Relaxed surfaces of Re2W3Al4O21 (Pc)

Miller indices refer to the conventional cell with roughly a = 28.4 Å, b = 5.5 Å, c = 5.2 Å, beta = 90.0°. A slab's termination, or an adsorbate's site, needn't be the most stable one. Unless it was free, the lattice is the bulk crystal's, which may come from another functional.

A (100) slab (8 Al, 42 O, 4 Re and 6 W atoms, net moment 2 μB), relaxed in r2SCAN with the first 42 atoms held:
60
Lattice="5.1911 0 0 0 5.3853 0 0 0 43.0997" pbc="T T F"
O 5.048 0.265 12.978
W 1.579 1.31 13.014
O 2.981 2.428 13.03
O 0.386 2.957 13.03
W 4.175 4.075 13.014
O 2.452 5.12 12.978
O 1.374 1.293 14.905
O 3.969 4.092 14.905
Al 1.092 0.868 16.507
Al 3.687 4.517 16.507
O 4.55 0.642 16.991
O 1.955 4.743 16.991
O 1.951 2.048 17.575
O 4.546 3.337 17.575
Al 3.686 1.828 18.04
Al 1.09 3.558 18.04
O 3.924 1.431 19.662
O 1.329 3.955 19.662
O 0.051 0.03 21.498
O 2.647 5.355 21.498
Re 3.903 1.345 21.557
O 2.575 2.654 21.606
O 5.171 2.732 21.606
Re 1.307 4.041 21.557
O 3.944 1.272 23.423
O 1.349 4.113 23.423
O 2.413 2.432 25.24
O 5.009 2.953 25.24
W 4.134 1.38 25.322
W 1.538 4.005 25.322
O 0.346 0.265 25.356
O 2.941 5.12 25.356
O 3.918 1.431 27.199
O 1.323 3.955 27.199
Al 3.639 1.827 28.816
Al 1.043 3.558 28.816
O 1.903 2.044 29.278
O 4.499 3.341 29.278
O 4.5 0.644 29.873
O 1.905 4.741 29.873
Al 1.044 0.868 30.351
Al 3.639 4.517 30.351
O 1.378 1.309 7.338
Re 1.359 1.346 9.048
O 0.06 2.74 9.112
O 2.696 2.703 9.126
O 2.659 5.336 9.172
O 0.02 5.376 9.161
Re 3.954 4.035 9.366
O 1.39 1.372 11.113
O 3.973 3.988 11.119
O 1.339 1.574 31.855
O 3.836 4.274 32.019
W 1.255 1.519 33.65
O 4.998 0.482 33.912
O 2.355 0.108 33.971
O 0.201 3.065 33.959
O 2.698 2.701 34.065
W 3.861 4.178 34.097
O 3.921 4.366 35.787

A (100) slab (8 Al, 42 O, 4 Re and 6 W atoms, net moment 1.9 μB), relaxed in r2SCAN with the first 38 atoms held:
60
Lattice="5.1911 0 0 0 5.3853 0 0 0 41.2835" pbc="T T F"
O 4.548 0.644 12.003
O 1.952 4.741 12.003
Al 1.091 0.868 12.482
Al 3.687 4.517 12.482
O 1.376 1.299 14.082
O 3.972 4.086 14.082
O 5.049 0.265 16.005
W 1.581 1.311 15.973
O 2.984 2.428 15.961
O 0.388 2.958 15.961
W 4.177 4.075 15.973
O 2.454 5.12 16.005
O 1.381 1.358 17.86
O 3.976 4.028 17.86
O 5.159 0.068 19.74
Re 1.31 1.349 19.738
O 2.685 2.643 19.737
O 0.09 2.742 19.737
Re 3.906 4.036 19.738
O 2.564 5.317 19.74
O 1.38 1.362 21.617
O 3.976 4.023 21.617
O 5.048 0.265 23.468
W 1.579 1.31 23.504
O 2.981 2.428 23.52
O 0.386 2.957 23.52
W 4.175 4.075 23.504
O 2.452 5.12 23.468
O 1.374 1.293 25.395
O 3.969 4.092 25.395
Al 1.092 0.868 26.997
Al 3.687 4.517 26.997
O 4.55 0.642 27.481
O 1.955 4.743 27.481
O 1.951 2.048 28.065
O 4.546 3.337 28.065
Al 3.686 1.828 28.53
Al 1.09 3.558 28.53
O 2.732 2.485 7.08
O 0.136 2.901 7.08
O 0.476 0.17 7.306
O 3.072 5.215 7.306
W 4.403 1.407 7.517
W 1.807 3.979 7.517
O 3.941 1.429 9.33
O 1.346 3.956 9.33
Al 3.686 1.825 10.961
Al 1.09 3.561 10.961
O 1.944 2.04 11.387
O 4.539 3.346 11.387
O 3.94 1.184 30.078
O 1.345 4.201 30.078
O 0.835 2.179 31.44
O 3.431 3.206 31.44
Re 4.58 1.316 31.865
Re 1.984 4.069 31.865
O 2.672 0.263 32.121
O 0.077 5.122 32.121
O 4.234 1.871 33.423
O 1.638 3.514 33.423

A (010) slab (16 Al, 84 O, 8 Re and 12 W atoms, net moment 1.3 μB), relaxed in r2SCAN:
120
Lattice="5.1911 0 0 0.0473 28.3597 0 0 0 25.5714" pbc="T T F"
O 1.561 0.017 7.24
O 3.526 12.372 7.203
O 4.249 16.111 7.419
O 4.982 3.525 7.716
O 5.044 24.875 7.708
O 4.745 7.779 8.059
O 4.766 20.576 8.07
O 1.557 5.499 8.276
O 1.571 22.874 8.308
Al 1.038 7.088 8.427
Al 1.05 21.284 8.448
W 1.061 3.736 8.839
W 1.108 24.656 8.847
Re 1.692 0.016 8.929
O 1.538 1.918 8.926
W 3.518 12.277 8.902
O 1.586 26.479 8.933
O 3.801 10.426 9.04
O 3.873 14.201 9.084
Re 3.844 16.054 9.063
O 3.812 17.947 9.144
Al 3.816 8.718 9.151
Al 3.836 19.658 9.18
O 2.07 8.181 9.401
O 2.093 20.196 9.415
O 1.857 12.393 9.509
O 3.318 0.023 9.625
O 2.136 16.011 9.636
O 2.909 3.865 9.819
O 2.954 24.534 9.813
O 0.555 0.021 10.35
O 0.262 3.991 10.386
O 0.302 24.423 10.391
O 4.702 12.337 10.523
O 4.943 16.066 10.474
O 4.668 8.277 10.727
O 4.706 20.122 10.739
Al 1.197 8.804 10.887
Al 1.231 19.587 10.912
O 1.331 10.456 11.245
O 1.413 17.953 11.321
O 4.027 1.906 11.361
W 3.67 3.778 11.426
W 3.708 24.632 11.426
O 4.066 26.501 11.362
Re 4.185 0.025 11.493
W 1.025 12.303 11.481
O 1.335 14.164 11.47
Re 1.401 16.073 11.514
O 3.874 5.653 11.656
O 3.919 22.758 11.652
Al 3.781 7.311 11.947
Al 3.818 21.102 11.949
O 2.055 7.832 12.132
O 2.093 20.587 12.132
O 2.232 3.648 12.466
O 2.796 12.243 12.5
O 2.937 16.091 12.531
O 2.267 24.758 12.463
O 2.683 0.024 12.617
O 0.088 0.024 12.955
O 0.341 16.091 13.04
O 4.828 3.648 13.105
O 0.2 12.243 13.071
O 4.863 24.758 13.108
O 4.651 7.832 13.44
O 4.688 20.587 13.44
Al 1.186 7.311 13.624
Al 1.223 21.102 13.623
O 1.278 5.653 13.915
O 1.324 22.758 13.919
Re 1.589 0.025 14.078
W 1.074 3.778 14.146
W 3.621 12.303 14.09
O 3.931 14.164 14.102
Re 3.996 16.073 14.058
W 1.113 24.632 14.146
O 1.432 1.906 14.21
O 1.47 26.501 14.21
O 3.927 10.456 14.326
O 4.009 17.953 14.251
Al 3.792 8.804 14.685
Al 3.826 19.587 14.66
O 2.073 8.277 14.845
O 2.111 20.122 14.832
O 2.106 12.337 15.048
O 2.348 16.066 15.097
O 3.15 0.021 15.222
O 2.858 3.991 15.185
O 2.897 24.423 15.18
O 0.313 3.865 15.752
O 0.358 24.534 15.758
O 0.723 0.023 15.946
O 4.731 16.011 15.936
O 4.453 12.393 16.062
O 4.666 8.181 16.17
O 4.688 20.196 16.157
Al 1.221 8.718 16.42
O 1.216 17.947 16.427
Al 1.24 19.658 16.392
O 1.205 10.426 16.531
O 1.278 14.201 16.488
Re 1.249 16.054 16.509
Re 4.288 0.016 16.642
O 4.134 1.918 16.645
O 4.181 26.479 16.639
W 3.657 3.736 16.732
W 0.923 12.277 16.669
W 3.704 24.656 16.724
Al 3.633 7.088 17.145
Al 3.646 21.284 17.123
O 4.153 5.499 17.296
O 4.167 22.874 17.263
O 2.15 7.779 17.512
O 2.17 20.576 17.502
O 2.386 3.525 17.856
O 2.448 24.875 17.863
O 1.654 16.111 18.152
O 4.156 0.017 18.332
O 0.931 12.372 18.368
